Relaxed structures from a DFT study of atomic H adsorbed on Ir(111) precovered with 2.5 (EtCp) per nm²

They can include metastable forms and reference structures, such as a clean host or a free molecule. Learned potentials proposed many of the starting structures, and made any amorphous part.

A slab (C28H37Ir150), relaxed in rev-vdW-DF2 with the first 100 atoms held:
215
Lattice="13.643 0 0 -6.8215 11.8152 0 0 0 30" pbc="T T F"
Ir 1.364 0.788 6
Ir 4.093 0.788 6
Ir 6.821 0.788 6
Ir 9.55 0.788 6
Ir 12.279 0.788 6
Ir 0 3.151 6
Ir 2.729 3.151 6
Ir 5.457 3.151 6
Ir 8.186 3.151 6
Ir 10.914 3.151 6
Ir -1.364 5.514 6
Ir 1.364 5.514 6
Ir 4.093 5.514 6
Ir 6.822 5.514 6
Ir 9.55 5.514 6
Ir -2.729 7.877 6
Ir 0 7.877 6
Ir 2.729 7.877 6
Ir 5.457 7.877 6
Ir 8.186 7.877 6
Ir -4.093 10.24 6
Ir -1.364 10.24 6
Ir 1.364 10.24 6
Ir 4.093 10.24 6
Ir 6.822 10.24 6
Ir 0 0 8.228
Ir 2.729 0 8.228
Ir 5.457 0 8.228
Ir 8.186 0 8.228
Ir 10.914 0 8.228
Ir -1.364 2.363 8.228
Ir 1.364 2.363 8.228
Ir 4.093 2.363 8.228
Ir 6.822 2.363 8.228
Ir 9.55 2.363 8.228
Ir -2.729 4.726 8.228
Ir 0 4.726 8.228
Ir 2.729 4.726 8.228
Ir 5.457 4.726 8.228
Ir 8.186 4.726 8.228
Ir -4.093 7.089 8.228
Ir -1.364 7.089 8.228
Ir 1.364 7.089 8.228
Ir 4.093 7.089 8.228
Ir 6.821 7.089 8.228
Ir -5.457 9.452 8.228
Ir -2.729 9.452 8.228
Ir 0 9.452 8.228
Ir 2.729 9.452 8.228
Ir 5.457 9.452 8.228
Ir 0 1.575 10.456
Ir 2.729 1.575 10.456
Ir 5.457 1.575 10.456
Ir 8.186 1.575 10.456
Ir 10.914 1.575 10.456
Ir -1.364 3.938 10.456
Ir 1.364 3.938 10.456
Ir 4.093 3.938 10.456
Ir 6.822 3.938 10.456
Ir 9.55 3.938 10.456
Ir -2.729 6.301 10.456
Ir 0 6.301 10.456
Ir 2.729 6.301 10.456
Ir 5.457 6.301 10.456
Ir 8.186 6.301 10.456
Ir -4.093 8.665 10.456
Ir -1.364 8.665 10.456
Ir 1.364 8.665 10.456
Ir 4.093 8.665 10.456
Ir 6.821 8.665 10.456
Ir -5.457 11.027 10.456
Ir -2.729 11.027 10.456
Ir 0 11.027 10.456
Ir 2.729 11.027 10.456
Ir 5.457 11.027 10.456
Ir 1.364 0.788 12.684
Ir 4.093 0.788 12.684
Ir 6.821 0.788 12.684
Ir 9.55 0.788 12.684
Ir 12.279 0.788 12.684
Ir 0 3.151 12.684
Ir 2.729 3.151 12.684
Ir 5.457 3.151 12.684
Ir 8.186 3.151 12.684
Ir 10.914 3.151 12.684
Ir -1.364 5.514 12.684
Ir 1.364 5.514 12.684
Ir 4.093 5.514 12.684
Ir 6.822 5.514 12.684
Ir 9.55 5.514 12.684
Ir -2.729 7.877 12.684
Ir 0 7.877 12.684
Ir 2.729 7.877 12.684
Ir 5.457 7.877 12.684
Ir 8.186 7.877 12.684
Ir -4.093 10.24 12.684
Ir -1.364 10.24 12.684
Ir 1.364 10.24 12.684
Ir 4.093 10.24 12.684
Ir 6.822 10.24 12.684
Ir 2.723 0.015 14.907
Ir 8.197 0.022 14.905
Ir 10.922 0.017 14.921
Ir 13.633 0.004 14.913
Ir 12.271 2.348 14.93
Ir 1.359 2.363 14.909
Ir 4.067 2.353 14.898
Ir 6.836 2.356 14.901
Ir 9.553 2.362 14.909
Ir -2.731 4.735 14.925
Ir 0.005 4.728 14.927
Ir 2.705 4.714 14.899
Ir 5.458 4.73 14.895
Ir 8.204 4.725 14.903
Ir -4.079 7.073 14.916
Ir -1.37 7.089 14.906
Ir 1.358 7.081 14.889
Ir 4.096 7.112 14.907
Ir 6.827 7.107 14.907
Ir -2.716 9.434 14.908
Ir -0.012 9.447 14.904
Ir 2.741 9.444 14.917
Ir 8.175 9.437 14.917
Ir 5.459 9.451 14.91
Ir -1.363 11.812 14.869
Ir 5.451 1.553 17.048
Ir -1.365 3.937 17.027
Ir 6.773 3.943 17.04
Ir 4.114 3.956 17.036
Ir 5.449 6.261 17.041
Ir -4.099 8.676 17.044
Ir 1.379 8.675 17.047
Ir -5.421 11.004 17.035
Ir 2.701 11.012 17.033
Ir 0.003 1.568 17.129
Ir 9.541 3.943 17.11
Ir 0.023 6.317 17.127
Ir 2.719 6.307 17.055
Ir 8.176 6.28 17.11
Ir -2.709 11.043 17.053
Ir -0.023 11.042 17.055
Ir 5.47 11.025 17.124
Ir 2.763 1.549 17.306
Ir 8.128 1.566 17.285
Ir 10.902 1.562 17.31
Ir 1.379 3.955 17.281
Ir -2.732 6.313 17.295
Ir 6.843 8.647 17.283
Ir -1.355 8.715 17.297
Ir 4.058 8.653 17.299
H 8.143 6.152 18.709
C 0.487 1.841 19.183
C 9.498 3.446 19.17
C -0.439 6.607 19.182
C 5.516 10.465 19.179
C 10.159 1.153 19.335
C 1.862 1.261 19.28
C 10.653 2.502 19.279
C 8.288 2.578 19.251
C 0.697 3.322 19.264
C 2.106 3.608 19.317
C -1.829 6.053 19.272
C -2.773 7.137 19.327
C -0.617 8.087 19.27
C 6.174 8.169 19.314
C 6.669 9.517 19.269
C 4.301 9.594 19.275
C 8.662 1.188 19.358
C 2.852 2.309 19.359
C 4.679 8.205 19.354
C -2.016 8.429 19.362
H 7.336 2.966 19.624
H 2.03 0.263 19.693
H 11.603 2.807 19.721
H -0.06 3.982 19.688
H -2.026 5.072 19.705
H 6.723 7.328 19.739
H 0.176 8.73 19.662
H 7.629 9.824 19.69
H 3.36 9.965 19.687
H 10.69 0.343 19.829
H -0.281 1.407 19.837
H 4.831 2.982 19.842
H 9.502 4.351 19.79
H 2.529 4.508 19.768
H 0.334 6.164 19.826
H -3.767 7.059 19.773
H 1.308 10.976 19.837
H 5.571 11.343 19.834
H 6.804 0.316 19.95
H 4.613 1.229 19.921
H 4.24 6.168 19.852
H 2.844 7.255 19.924
H -3.573 9.818 19.857
H -1.946 10.499 19.908
C 7.877 0.184 20.168
C 4.128 2.191 20.158
C 3.92 7.178 20.162
C -2.534 9.601 20.162
C 8.132 0.337 21.674
C 3.861 2.29 21.667
C 4.149 7.366 21.669
C -2.467 9.332 21.672
H 9.194 0.181 21.921
H 3.396 3.253 21.93
H 5.216 7.28 21.923
H -3.064 8.449 21.95
H 7.852 1.344 22.02
H 3.185 1.488 22.002
H 3.802 8.357 22.002
H -1.43 9.149 21.992
H 4.8 2.204 22.235
H 3.603 6.603 22.245
H -2.852 10.193 22.238
H 0.721 11.419 22.245

A slab (C28H37Ir150), relaxed in rev-vdW-DF2 with the first 100 atoms held:
215
Lattice="13.643 0 0 -6.8215 11.8152 0 0 0 30" pbc="T T F"
Ir 1.364 0.788 6
Ir 4.093 0.788 6
Ir 6.821 0.788 6
Ir 9.55 0.788 6
Ir 12.279 0.788 6
Ir 0 3.151 6
Ir 2.729 3.151 6
Ir 5.457 3.151 6
Ir 8.186 3.151 6
Ir 10.914 3.151 6
Ir -1.364 5.514 6
Ir 1.364 5.514 6
Ir 4.093 5.514 6
Ir 6.822 5.514 6
Ir 9.55 5.514 6
Ir -2.729 7.877 6
Ir 0 7.877 6
Ir 2.729 7.877 6
Ir 5.457 7.877 6
Ir 8.186 7.877 6
Ir -4.093 10.24 6
Ir -1.364 10.24 6
Ir 1.364 10.24 6
Ir 4.093 10.24 6
Ir 6.822 10.24 6
Ir 0 0 8.228
Ir 2.729 0 8.228
Ir 5.457 0 8.228
Ir 8.186 0 8.228
Ir 10.914 0 8.228
Ir -1.364 2.363 8.228
Ir 1.364 2.363 8.228
Ir 4.093 2.363 8.228
Ir 6.822 2.363 8.228
Ir 9.55 2.363 8.228
Ir -2.729 4.726 8.228
Ir 0 4.726 8.228
Ir 2.729 4.726 8.228
Ir 5.457 4.726 8.228
Ir 8.186 4.726 8.228
Ir -4.093 7.089 8.228
Ir -1.364 7.089 8.228
Ir 1.364 7.089 8.228
Ir 4.093 7.089 8.228
Ir 6.821 7.089 8.228
Ir -5.457 9.452 8.228
Ir -2.729 9.452 8.228
Ir 0 9.452 8.228
Ir 2.729 9.452 8.228
Ir 5.457 9.452 8.228
Ir 0 1.575 10.456
Ir 2.729 1.575 10.456
Ir 5.457 1.575 10.456
Ir 8.186 1.575 10.456
Ir 10.914 1.575 10.456
Ir -1.364 3.938 10.456
Ir 1.364 3.938 10.456
Ir 4.093 3.938 10.456
Ir 6.822 3.938 10.456
Ir 9.55 3.938 10.456
Ir -2.729 6.301 10.456
Ir 0 6.301 10.456
Ir 2.729 6.301 10.456
Ir 5.457 6.301 10.456
Ir 8.186 6.301 10.456
Ir -4.093 8.665 10.456
Ir -1.364 8.665 10.456
Ir 1.364 8.665 10.456
Ir 4.093 8.665 10.456
Ir 6.821 8.665 10.456
Ir -5.457 11.027 10.456
Ir -2.729 11.027 10.456
Ir 0 11.027 10.456
Ir 2.729 11.027 10.456
Ir 5.457 11.027 10.456
Ir 1.364 0.788 12.684
Ir 4.093 0.788 12.684
Ir 6.821 0.788 12.684
Ir 9.55 0.788 12.684
Ir 12.279 0.788 12.684
Ir 0 3.151 12.684
Ir 2.729 3.151 12.684
Ir 5.457 3.151 12.684
Ir 8.186 3.151 12.684
Ir 10.914 3.151 12.684
Ir -1.364 5.514 12.684
Ir 1.364 5.514 12.684
Ir 4.093 5.514 12.684
Ir 6.822 5.514 12.684
Ir 9.55 5.514 12.684
Ir -2.729 7.877 12.684
Ir 0 7.877 12.684
Ir 2.729 7.877 12.684
Ir 5.457 7.877 12.684
Ir 8.186 7.877 12.684
Ir -4.093 10.24 12.684
Ir -1.364 10.24 12.684
Ir 1.364 10.24 12.684
Ir 4.093 10.24 12.684
Ir 6.822 10.24 12.684
Ir 8.183 0.002 14.895
Ir -1.361 2.362 14.871
Ir 1.364 2.376 14.905
Ir 4.096 2.372 14.89
Ir 6.819 2.389 14.898
Ir 9.546 2.39 14.897
Ir 0.02 4.718 14.904
Ir 2.728 4.729 14.906
Ir 5.458 4.72 14.927
Ir 8.182 4.73 14.909
Ir 10.897 4.723 14.906
Ir -1.361 7.104 14.913
Ir 1.387 7.082 14.907
Ir 4.089 7.087 14.922
Ir 6.83 7.102 14.93
Ir 9.54 7.095 14.913
Ir -0.014 9.44 14.9
Ir 2.738 9.443 14.896
Ir 8.174 9.437 14.922
Ir -2.729 9.45 14.91
Ir 5.463 9.451 14.908
Ir -4.08 11.808 14.92
Ir -1.382 11.802 14.909
Ir 4.106 11.806 14.906
Ir 6.81 11.796 14.906
Ir 8.18 1.566 17.034
Ir 10.929 1.592 17.05
Ir -2.69 6.277 17.033
Ir -0.01 6.307 17.038
Ir 5.458 6.303 17.027
Ir -5.456 11.058 17.035
Ir -0.02 1.59 17.058
Ir 2.724 1.56 17.051
Ir 5.446 1.583 17.056
Ir -1.369 3.914 17.053
Ir 4.088 3.911 17.133
Ir 8.192 6.302 17.128
Ir 1.369 8.643 17.07
Ir -4.086 8.654 17.126
Ir 4.077 8.67 17.115
Ir 0.007 11.067 17.053
Ir 2.721 11.073 17.059
Ir 1.323 3.907 17.302
Ir 6.81 3.92 17.283
Ir 9.591 3.922 17.308
Ir 2.714 6.308 17.289
Ir -1.347 8.645 17.275
Ir 6.824 8.679 17.308
Ir -2.735 11.06 17.308
Ir 5.442 11.082 17.289
H 1.409 10.257 18.116
C 3.602 4.184 19.185
C 8.197 5.746 19.183
C -3.57 8.883 19.18
C 4.496 8.968 19.174
C 7.476 3.46 19.318
C 2.227 3.605 19.276
C 7.019 4.823 19.265
C 9.387 4.845 19.281
C 3.392 5.665 19.268
C 1.982 5.951 19.322
C -2.178 8.345 19.265
C 5.886 8.424 19.278
C -1.246 9.435 19.312
C 6.821 9.516 19.334
C -3.409 10.369 19.281
C 4.662 10.449 19.259
C 8.974 3.464 19.36
C 1.236 4.651 19.36
C -2.013 10.723 19.358
C 6.057 10.802 19.36
H 3.864 11.089 19.643
H 2.062 2.601 19.678
H 6.07 5.149 19.69
H 10.334 5.198 19.697
H 4.147 6.325 19.697
H -1.973 7.354 19.677
H 6.089 7.446 19.717
H -0.245 9.366 19.743
H -4.192 11.001 19.707
H 0.741 0.451 19.825
H 9.384 1.413 19.839
H 6.907 2.644 19.769
H 4.368 3.738 19.834
H -0.748 5.308 19.845
H 8.188 6.628 19.838
H 1.56 6.851 19.776
H -4.304 8.399 19.837
H 3.715 8.52 19.803
H 7.787 9.449 19.828
H 6.357 0.301 19.87
H 4.719 0.965 19.948
H 10.789 2.481 19.927
H -0.52 3.559 19.918
H 12.727 1.033 19.956
C 5.322 0.069 20.177
C 13.373 0.165 20.166
C 9.713 2.417 20.16
C -0.039 4.522 20.16
C 9.485 2.594 21.668
C 0.227 4.618 21.669
C -1.55 11.577 21.68
C 6.561 11.679 21.671
H 8.418 2.511 21.924
H 0.687 5.582 21.935
H -0.943 10.693 21.928
H 7.221 10.83 21.908
H 9.837 3.58 22.008
H 0.906 3.818 22.001
H -2.582 11.38 22.01
H 5.551 11.428 22.029
H 0.095 0.736 22.24
H 10.029 1.824 22.236
H -0.712 4.524 22.236
H 5.659 0.61 22.265

A slab (C28H37Ir150), relaxed in rev-vdW-DF2 with the first 100 atoms held:
215
Lattice="13.643 0 0 -6.8215 11.8152 0 0 0 30" pbc="T T F"
Ir 1.364 0.788 6
Ir 4.093 0.788 6
Ir 6.821 0.788 6
Ir 9.55 0.788 6
Ir 12.279 0.788 6
Ir 0 3.151 6
Ir 2.729 3.151 6
Ir 5.457 3.151 6
Ir 8.186 3.151 6
Ir 10.914 3.151 6
Ir -1.364 5.514 6
Ir 1.364 5.514 6
Ir 4.093 5.514 6
Ir 6.822 5.514 6
Ir 9.55 5.514 6
Ir -2.729 7.877 6
Ir 0 7.877 6
Ir 2.729 7.877 6
Ir 5.457 7.877 6
Ir 8.186 7.877 6
Ir -4.093 10.24 6
Ir -1.364 10.24 6
Ir 1.364 10.24 6
Ir 4.093 10.24 6
Ir 6.822 10.24 6
Ir 0 0 8.228
Ir 2.729 0 8.228
Ir 5.457 0 8.228
Ir 8.186 0 8.228
Ir 10.914 0 8.228
Ir -1.364 2.363 8.228
Ir 1.364 2.363 8.228
Ir 4.093 2.363 8.228
Ir 6.822 2.363 8.228
Ir 9.55 2.363 8.228
Ir -2.729 4.726 8.228
Ir 0 4.726 8.228
Ir 2.729 4.726 8.228
Ir 5.457 4.726 8.228
Ir 8.186 4.726 8.228
Ir -4.093 7.089 8.228
Ir -1.364 7.089 8.228
Ir 1.364 7.089 8.228
Ir 4.093 7.089 8.228
Ir 6.821 7.089 8.228
Ir -5.457 9.452 8.228
Ir -2.729 9.452 8.228
Ir 0 9.452 8.228
Ir 2.729 9.452 8.228
Ir 5.457 9.452 8.228
Ir 0 1.575 10.456
Ir 2.729 1.575 10.456
Ir 5.457 1.575 10.456
Ir 8.186 1.575 10.456
Ir 10.914 1.575 10.456
Ir -1.364 3.938 10.456
Ir 1.364 3.938 10.456
Ir 4.093 3.938 10.456
Ir 6.822 3.938 10.456
Ir 9.55 3.938 10.456
Ir -2.729 6.301 10.456
Ir 0 6.301 10.456
Ir 2.729 6.301 10.456
Ir 5.457 6.301 10.456
Ir 8.186 6.301 10.456
Ir -4.093 8.665 10.456
Ir -1.364 8.665 10.456
Ir 1.364 8.665 10.456
Ir 4.093 8.665 10.456
Ir 6.821 8.665 10.456
Ir -5.457 11.027 10.456
Ir -2.729 11.027 10.456
Ir 0 11.027 10.456
Ir 2.729 11.027 10.456
Ir 5.457 11.027 10.456
Ir 1.364 0.788 12.684
Ir 4.093 0.788 12.684
Ir 6.821 0.788 12.684
Ir 9.55 0.788 12.684
Ir 12.279 0.788 12.684
Ir 0 3.151 12.684
Ir 2.729 3.151 12.684
Ir 5.457 3.151 12.684
Ir 8.186 3.151 12.684
Ir 10.914 3.151 12.684
Ir -1.364 5.514 12.684
Ir 1.364 5.514 12.684
Ir 4.093 5.514 12.684
Ir 6.822 5.514 12.684
Ir 9.55 5.514 12.684
Ir -2.729 7.877 12.684
Ir 0 7.877 12.684
Ir 2.729 7.877 12.684
Ir 5.457 7.877 12.684
Ir 8.186 7.877 12.684
Ir -4.093 10.24 12.684
Ir -1.364 10.24 12.684
Ir 1.364 10.24 12.684
Ir 4.093 10.24 12.684
Ir 6.822 10.24 12.684
Ir -0.011 0.017 14.917
Ir 5.461 0.014 14.9
Ir 8.192 0.02 14.905
Ir 10.912 0.01 14.902
Ir -1.361 2.368 14.907
Ir 1.346 2.356 14.898
Ir 4.105 2.35 14.905
Ir 6.825 2.358 14.908
Ir 9.543 2.357 14.923
Ir -2.722 4.73 14.924
Ir -0.017 4.715 14.898
Ir 2.728 4.745 14.922
Ir 5.467 4.718 14.89
Ir 8.181 4.73 14.924
Ir -1.369 7.082 14.89
Ir 1.373 7.096 14.906
Ir 4.077 7.09 14.911
Ir 6.842 7.073 14.904
Ir 9.545 7.09 14.904
Ir -5.446 9.439 14.902
Ir -2.742 9.446 14.902
Ir 0.017 9.447 14.921
Ir 2.729 9.443 14.909
Ir 5.449 9.449 14.902
Ir -4.092 11.812 14.874
Ir 1.381 3.932 17.035
Ir 4.068 3.927 17.042
Ir 9.549 3.941 17.025
Ir -0.029 6.298 17.043
Ir 5.47 6.28 17.042
Ir -1.363 8.689 17.038
Ir 6.802 8.667 17.035
Ir 0 11.008 17.04
Ir 2.728 1.547 17.053
Ir 10.92 1.586 17.117
Ir 6.795 3.944 17.14
Ir -2.713 6.323 17.132
Ir 4.11 8.621 17.136
Ir -5.45 11.039 17.054
Ir -2.754 11.036 17.059
Ir 2.729 11.049 17.082
Ir 5.474 10.983 17.087
Ir 0.036 1.552 17.313
Ir 5.407 1.554 17.307
Ir 8.182 1.564 17.282
Ir -1.356 3.957 17.279
Ir 2.728 6.247 17.3
Ir 8.166 6.309 17.295
Ir -4.093 8.716 17.301
Ir 1.321 8.68 17.275
H 4.122 10.964 18.252
C 11.409 1.849 19.178
C 6.781 3.376 19.19
C -3.192 6.611 19.184
C 3.573 8.327 19.187
C 7.533 1.1 19.318
C 12.792 1.287 19.287
C 5.603 2.456 19.284
C 7.971 2.469 19.265
C 11.6 3.331 19.26
C -0.638 3.635 19.316
C 9.061 6.053 19.272
C 1.937 6.588 19.31
C 3.354 6.845 19.319
C 8.113 7.135 19.323
C 1.216 7.89 19.303
C -3.375 8.092 19.275
C 2.206 8.931 19.264
C 6.036 1.082 19.361
C 0.125 2.346 19.366
C -4.777 8.43 19.358
H 5.325 6.039 19.598
H 12.967 0.292 19.703
H 4.65 2.791 19.701
H 8.918 2.806 19.686
H 10.836 3.986 19.68
H 8.866 5.073 19.708
H -2.589 8.738 19.676
H 2.047 9.931 19.67
H 8.114 0.296 19.774
H 10.64 1.395 19.818
H 2.108 3.029 19.824
H 6.774 4.256 19.848
H -0.24 4.541 19.777
H 1.506 5.698 19.772
H -2.423 6.169 19.834
H 7.129 7.061 19.791
H 0.227 7.999 19.753
H 4.353 8.777 19.817
H 7.298 9.813 19.837
H 4.236 0.053 19.902
H 1.893 1.281 19.936
H -4.718 10.496 19.92
H -1.15 10.841 19.855
H 4.013 4.919 19.953
C 4.324 5.971 20.069
C 5.309 0.024 20.157
C 1.406 2.245 20.16
C -5.31 9.596 20.156
C 4.413 6.343 21.555
C 5.5 0.227 21.667
C 1.149 2.373 21.668
H 4.775 7.373 21.692
C -5.267 9.314 21.665
H 6.564 0.186 21.947
H 0.682 3.338 21.917
H 7.775 8.43 21.926
H 5.107 1.205 21.986
H 0.479 1.575 22.023
H 3.427 6.267 22.04
H -4.235 9.129 22.002
H 5.104 5.668 22.082
H 2.093 2.3 22.231
H -5.661 10.171 22.232
H -1.85 11.262 22.235

A slab (C28H37Ir150), relaxed in rev-vdW-DF2 with the first 100 atoms held:
215
Lattice="13.643 0 0 -6.8215 11.8152 0 0 0 30" pbc="T T F"
Ir 1.364 0.788 6
Ir 4.093 0.788 6
Ir 6.821 0.788 6
Ir 9.55 0.788 6
Ir 12.279 0.788 6
Ir 0 3.151 6
Ir 2.729 3.151 6
Ir 5.457 3.151 6
Ir 8.186 3.151 6
Ir 10.914 3.151 6
Ir -1.364 5.514 6
Ir 1.364 5.514 6
Ir 4.093 5.514 6
Ir 6.822 5.514 6
Ir 9.55 5.514 6
Ir -2.729 7.877 6
Ir 0 7.877 6
Ir 2.729 7.877 6
Ir 5.457 7.877 6
Ir 8.186 7.877 6
Ir -4.093 10.24 6
Ir -1.364 10.24 6
Ir 1.364 10.24 6
Ir 4.093 10.24 6
Ir 6.822 10.24 6
Ir 0 0 8.228
Ir 2.729 0 8.228
Ir 5.457 0 8.228
Ir 8.186 0 8.228
Ir 10.914 0 8.228
Ir -1.364 2.363 8.228
Ir 1.364 2.363 8.228
Ir 4.093 2.363 8.228
Ir 6.822 2.363 8.228
Ir 9.55 2.363 8.228
Ir -2.729 4.726 8.228
Ir 0 4.726 8.228
Ir 2.729 4.726 8.228
Ir 5.457 4.726 8.228
Ir 8.186 4.726 8.228
Ir -4.093 7.089 8.228
Ir -1.364 7.089 8.228
Ir 1.364 7.089 8.228
Ir 4.093 7.089 8.228
Ir 6.821 7.089 8.228
Ir -5.457 9.452 8.228
Ir -2.729 9.452 8.228
Ir 0 9.452 8.228
Ir 2.729 9.452 8.228
Ir 5.457 9.452 8.228
Ir 0 1.575 10.456
Ir 2.729 1.575 10.456
Ir 5.457 1.575 10.456
Ir 8.186 1.575 10.456
Ir 10.914 1.575 10.456
Ir -1.364 3.938 10.456
Ir 1.364 3.938 10.456
Ir 4.093 3.938 10.456
Ir 6.822 3.938 10.456
Ir 9.55 3.938 10.456
Ir -2.729 6.301 10.456
Ir 0 6.301 10.456
Ir 2.729 6.301 10.456
Ir 5.457 6.301 10.456
Ir 8.186 6.301 10.456
Ir -4.093 8.665 10.456
Ir -1.364 8.665 10.456
Ir 1.364 8.665 10.456
Ir 4.093 8.665 10.456
Ir 6.821 8.665 10.456
Ir -5.457 11.027 10.456
Ir -2.729 11.027 10.456
Ir 0 11.027 10.456
Ir 2.729 11.027 10.456
Ir 5.457 11.027 10.456
Ir 1.364 0.788 12.684
Ir 4.093 0.788 12.684
Ir 6.821 0.788 12.684
Ir 9.55 0.788 12.684
Ir 12.279 0.788 12.684
Ir 0 3.151 12.684
Ir 2.729 3.151 12.684
Ir 5.457 3.151 12.684
Ir 8.186 3.151 12.684
Ir 10.914 3.151 12.684
Ir -1.364 5.514 12.684
Ir 1.364 5.514 12.684
Ir 4.093 5.514 12.684
Ir 6.822 5.514 12.684
Ir 9.55 5.514 12.684
Ir -2.729 7.877 12.684
Ir 0 7.877 12.684
Ir 2.729 7.877 12.684
Ir 5.457 7.877 12.684
Ir 8.186 7.877 12.684
Ir -4.093 10.24 12.684
Ir -1.364 10.24 12.684
Ir 1.364 10.24 12.684
Ir 4.093 10.24 12.684
Ir 6.822 10.24 12.684
Ir 2.737 0.006 14.908
Ir 5.444 0.004 14.911
Ir 10.91 -0.001 14.904
Ir 9.564 2.349 14.904
Ir 1.378 2.357 14.918
Ir 4.092 2.35 14.904
Ir 6.819 2.361 14.897
Ir 12.265 2.356 14.9
Ir -2.729 4.728 14.874
Ir 0.002 4.742 14.898
Ir 2.728 4.747 14.899
Ir 5.454 4.734 14.892
Ir 8.185 4.743 14.908
Ir -1.355 7.079 14.912
Ir 1.366 7.086 14.908
Ir 4.087 7.083 14.921
Ir 6.823 7.092 14.909
Ir 9.533 7.084 14.907
Ir 0.006 9.446 14.895
Ir 8.168 9.437 14.902
Ir -2.73 9.473 14.926
Ir 2.725 9.456 14.925
Ir 5.465 9.454 14.928
Ir 1.386 11.799 14.905
Ir 6.816 11.806 14.892
Ir -0.001 1.598 17.038
Ir 8.157 1.587 17.035
Ir 1.354 3.921 17.037
Ir 6.825 3.901 17.046
Ir 4.102 3.953 17.048
Ir 4.091 8.666 17.027
Ir -5.485 11.019 17.046
Ir 0.011 11.017 17.045
Ir 5.477 1.585 17.144
Ir -1.387 3.946 17.055
Ir 9.557 3.948 17.054
Ir -2.733 6.24 17.078
Ir 5.447 6.275 17.12
Ir -4.104 8.682 17.054
Ir -1.361 8.683 17.057
Ir 1.342 8.669 17.137
Ir 5.472 11.046 17.133
Ir 2.685 1.603 17.265
Ir 10.913 1.624 17.299
Ir -0.033 6.273 17.307
Ir 2.73 6.282 17.284
Ir 8.199 6.258 17.318
Ir 6.824 8.666 17.291
Ir -2.729 11.015 17.302
Ir 2.71 11.038 17.294
H -2.722 7.883 18.066
C 4.943 1.296 19.189
C 5.9 6.539 19.176
C 1.329 8.095 19.189
C 4.994 11.332 19.186
C 9.48 0.049 19.323
C 2.586 0.857 19.302
C 11.638 0.998 19.274
C 3.576 1.898 19.255
C 2.094 5.824 19.319
C 7.269 5.951 19.276
C 0.158 7.169 19.286
C 2.524 7.195 19.264
C 6.116 8.02 19.262
C 7.527 8.295 19.335
C 3.603 10.779 19.272
C -3.513 11.371 19.317
C -2.096 11.627 19.32
C 10.238 1.341 19.358
C 0.597 5.798 19.363
C 8.264 6.99 19.387
H 3.417 2.904 19.648
H -0.128 10.809 19.581
H 12.427 1.642 19.672
H 7.421 4.945 19.676
H -0.795 7.501 19.706
H 3.469 7.539 19.683
H 5.363 8.684 19.687
H 3.404 9.799 19.707
H 1.597 0.968 19.751
H 5.715 1.75 19.826
H 8.676 2.73 19.839
H 2.679 5.024 19.781
H 5.127 6.095 19.817
H 1.319 8.976 19.846
H 7.941 9.188 19.808
H -3.948 10.481 19.777
H 5.763 10.887 19.833
H 1.675 11.793 19.791
H 10.306 3.406 19.922
H 0.237 3.74 19.854
H -1.2 4.765 19.901
H 10.044 5.934 19.96
H -1.44 9.703 19.969
H -3.461 7.691 20.059
C -1.122 10.754 20.068
C 9.71 2.508 20.157
C -0.128 4.737 20.158
C 9.497 6.848 20.249
C -1.007 11.143 21.547
H 6.193 0.355 21.667
C 9.753 2.225 21.666
C 0.062 4.939 21.668
C 9.132 6.802 21.739
H 9.145 1.345 21.927
H 1.125 4.899 21.949
H 10.784 2.031 22.002
H -0.333 5.916 21.987
H 8.487 5.939 21.962
H 8.592 7.711 22.047
H -1.986 11.086 22.047
H -0.316 10.466 22.072
H 9.366 3.084 22.235
H -0.467 4.157 22.234
H -3.605 6.72 22.36
